Relaxed crystal structures

TlNbO3 (I41md), relaxed in r2SCAN:
{"group": "I4_1md", "cell": {"a": 7.55, "c": 10.698}, "sites": [["Nb", "8b", 0, 0.2534, 0.135], ["Tl", "8b", 0, 0.2764, 0.6549], ["O", "4a", 0, 0, 0.1803], ["O", "4a", 0, 0, 0.8103], ["O", "16c", 0.1866, 0.1853, -0.0006]]}

Tl2NbVO6 (Imm2), relaxed in r2SCAN:
{"group": "Imm2", "cell": {"a": 7.268, "b": 7.445, "c": 10.655}, "sites": [["Nb", "4d", 0, 0.2586, 0.135], ["V", "4c", 0.2442, 0, 0.8888], ["Tl", "4d", 0, 0.2723, 0.652], ["Tl", "4c", 0.2231, 0, 0.3936], ["O", "2a", 0, 0, 0.1722], ["O", "2b", 0, 0.5, 0.4157], ["O", "2a", 0, 0, 0.8154], ["O", "2b", 0, 0.5, 0.0475], ["O", "8e", 0.1935, 0.1764, 0.9882], ["O", "8e", 0.1899, 0.3173, 0.2435]]}
